Relaxed structures: Fm-3m CaS(100) on Pa-3 PtP2(100)

2 cells of CaS(100) on 1 of PtP2(100), with [010] along [010]; the film is strained by +0.5% and +0.5% in the plane and +0.1% along its normal. The learned potential PET-MAD placed the film on the substrate, for up to three pairs of terminations. DFT then relaxed up to 6 Å on each side of the interface, with the rest of the substrate held and the rest of the film rigid, and the same atoms of each slab alone.

The interface (14 Ca, 32 P, 16 Pt and 14 S atoms), relaxed in r2SCAN+rVV10:
76
Lattice="5.7128 0 0 0 5.7128 0 0 0 56" pbc="T T F"
P 5.02 0.727 7.585
P 3.548 3.588 7.59
Pt 2.9 0.003 8.268
Pt 5.668 2.86 8.265
P 2.221 2.241 8.688
P 0.633 5.098 8.689
P 5.078 2.217 10.411
P 3.492 5.073 10.413
Pt 2.852 2.851 11.023
Pt 0.004 5.709 11.024
P 2.219 0.636 11.631
P 0.638 3.492 11.63
P 5.085 0.628 13.235
P 3.484 3.484 13.235
Pt 2.856 0 13.863
Pt 0 2.856 13.863
P 2.228 2.228 14.491
P 0.628 5.085 14.491
P 5.085 2.228 16.091
P 3.484 5.085 16.091
Pt 0 0 16.719
Pt 2.856 2.856 16.719
P 2.228 0.628 17.347
P 0.628 3.484 17.347
P 5.085 0.628 18.948
P 3.484 3.484 18.948
Pt 2.856 0 19.576
Pt 0 2.856 19.576
P 2.228 2.228 20.204
P 0.628 5.085 20.204
P 5.085 2.228 21.804
P 3.484 5.085 21.804
Pt 0 0 22.432
Pt 2.856 2.856 22.432
P 2.228 0.628 23.06
P 0.628 3.484 23.06
P 5.077 0.634 24.666
P 3.49 3.49 24.666
Pt 5.705 2.853 25.293
Pt 2.862 5.71 25.293
P 2.231 2.221 25.916
P 0.623 5.077 25.917
P 5.079 2.256 27.548
P 3.486 5.112 27.549
Pt 0.033 0.01 28.038
Pt 2.819 2.867 28.037
P 2.205 0.705 28.698
P 0.647 3.56 28.698
S 5.653 0.581 31.324
S 2.896 3.438 31.328
Ca 5.701 3.442 31.45
Ca 2.847 0.585 31.452
S 2.834 0.559 34.244
Ca 5.693 0.56 34.201
Ca 2.853 3.416 34.202
S 5.712 3.415 34.243
Ca 2.844 0.559 37.053
S 5.701 0.559 37.053
S 2.844 3.415 37.053
Ca 5.701 3.415 37.053
S 2.844 0.559 39.898
Ca 5.701 0.559 39.898
Ca 2.844 3.415 39.898
S 5.701 3.415 39.898
Ca 2.844 0.559 42.742
S 5.701 0.559 42.742
S 2.844 3.415 42.742
Ca 5.701 3.415 42.742
S 2.846 0.56 45.56
Ca 5.705 0.559 45.594
Ca 2.849 3.416 45.594
S 5.703 3.416 45.56
Ca 2.849 0.558 48.347
Ca 5.706 3.414 48.347
S 5.705 0.56 48.429
S 2.849 3.416 48.429

The strained slab of Fm-3m CaS(100) alone (14 Ca and 14 S atoms), relaxed in r2SCAN+rVV10:
28
Lattice="5.7128 0 0 0 5.7128 0 0 0 30.24" pbc="T T F"
S 5.693 0.553 6.587
S 2.837 3.41 6.587
Ca 2.837 0.553 6.681
Ca 5.693 3.409 6.681
Ca 5.693 0.553 9.431
Ca 2.837 3.409 9.431
S 2.836 0.554 9.452
S 5.693 3.41 9.452
Ca 2.836 0.554 12.276
S 5.692 0.554 12.276
S 2.836 3.41 12.276
Ca 5.692 3.41 12.276
S 2.836 0.554 15.12
Ca 5.692 0.554 15.12
Ca 2.836 3.41 15.12
S 5.692 3.41 15.12
Ca 2.836 0.554 17.964
S 5.692 0.554 17.964
S 2.836 3.41 17.964
Ca 5.692 3.41 17.964
S 2.837 0.555 20.783
Ca 5.696 0.554 20.817
Ca 2.84 3.411 20.817
S 5.694 3.411 20.783
Ca 2.84 0.553 23.569
Ca 5.697 3.409 23.569
S 5.697 0.555 23.652
S 2.84 3.411 23.652
